Relaxed surfaces of SnSb2Te (R3m)

Miller indices refer to the conventional cell with roughly a = 4.3 Å, c = 24.0 Å. A slab's termination, or an adsorbate's site, needn't be the most stable one. Unless it was free, the lattice is the bulk crystal's, which may come from another functional.

A (0001) slab (4 Sb, 2 Sn and 2 Te atoms), relaxed in r2SCAN+rVV10 with the first 4 atoms held:
8
Lattice="4.3433 0 0 -2.1717 3.7614 0 0 0 27.2953" pbc="T T F"
Sb 2.172 1.254 10.879
Sb 0 0 12.387
Te 0 2.508 14.909
Sn 2.172 1.254 16.487
Te 0 0 7.138
Sn 0 2.508 8.689
Sb 0 0 18.672
Sb 0 2.508 20.163

A (11-20) slab (14 Sb, 7 Sn and 7 Te atoms), relaxed in r2SCAN+rVV10:
28
Lattice="7.5228 0 0 2.5076 7.7688 0 0 0 27.3099" pbc="T T F"
Te 7.565 6.229 7.117
Sb 2.512 2.286 7.161
Sn 7.357 0.044 7.324
Sb 4.833 3.841 7.391
Sn 3.715 0.169 9.017
Te 3.853 6.049 9.207
Sb 6.308 2.187 9.299
Sb 1.264 3.737 9.292
Sb 2.562 2.14 11.503
Te 7.573 6.178 11.467
Sn 9.991 7.65 11.527
Sb 5.03 3.571 11.573
Sb 6.399 2.019 13.655
Sb 1.28 3.702 13.655
Te 3.838 6.065 13.655
Sn 6.29 7.736 13.655
Sb 5.03 3.571 15.737
Sb 2.562 2.14 15.807
Te 7.573 6.178 15.843
Sn 9.991 7.65 15.783
Sb 6.308 2.187 18.011
Sb 1.264 3.737 18.018
Te 3.853 6.049 18.103
Sn 3.715 0.169 18.293
Sb 4.833 3.841 19.919
Sn 7.357 0.044 19.986
Sb 2.512 2.286 20.149
Te 7.565 6.229 20.193

A (1 0 -1 10) slab (14 Sb, 7 Sn and 7 Te atoms), relaxed in r2SCAN+rVV10 with the first 12 atoms held:
28
Lattice="4.3433 0 0 0 14.7498 0 0 0 28.6455" pbc="T T F"
Te 0 3.265 11.6
Sb 2.172 10.563 11.723
Sn 0 8.359 12.9
Sb 2.172 0.87 13.083
Te 2.172 6.462 13.581
Sb 0 13.761 13.704
Sn 2.172 11.557 14.881
Sb 0 4.068 15.065
Te 0 9.66 15.562
Sb 2.172 2.208 15.685
Sn 0 0.004 16.862
Sb 2.172 7.265 17.046
Sb 0 6.108 7.327
Sb 2.172 4.273 7.792
Sn 0 1.811 9.043
Sb 2.172 9.259 9.149
Te 2.172 0.005 9.73
Sb 0 7.48 9.916
Sn 2.172 5.057 10.716
Sb 0 12.438 11.098
Te 2.172 12.886 17.502
Sb 0 5.425 17.703
Sb 0 10.378 18.611
Sn 2.172 3.034 18.813
Te 0 1.195 19.543
Sb 2.172 8.729 19.516
Sn 0 6.205 20.621
Te 2.172 4.434 21.419

A (10-17) slab (12 Sb, 6 Sn and 6 Te atoms), relaxed in r2SCAN+rVV10 with the first 8 atoms held:
24
Lattice="4.3433 0 0 -2.1717 11.721 0 0 0 28.1809" pbc="T T F"
Sb 2.172 1.498 12.126
Sb 2.172 11.281 12.424
Sn 0 8.91 13.211
Te 2.172 6.925 13.562
Sb 0 4.314 14.619
Sb 2.172 2.376 14.917
Sn 0 0.005 15.704
Te 0 9.741 16.055
Sb 0.002 7.571 7.37
Sb 2.173 5.678 7.53
Sn 0.002 3.11 8.421
Te 2.174 1.202 8.745
Sb 2.174 10.389 9.672
Sb 0.001 8.492 10.147
Sn 2.174 6.026 10.531
Te 0.001 4.11 11.192
Sb 2.171 7.1 16.95
Sb -0.001 5.221 17.431
Sn 2.17 2.807 18.09
Te -0.002 0.891 18.526
Sb -0.001 9.933 19.148
Sb 2.17 8.139 19.664
Sn -0.004 5.569 20.449
Te 2.167 3.679 20.919
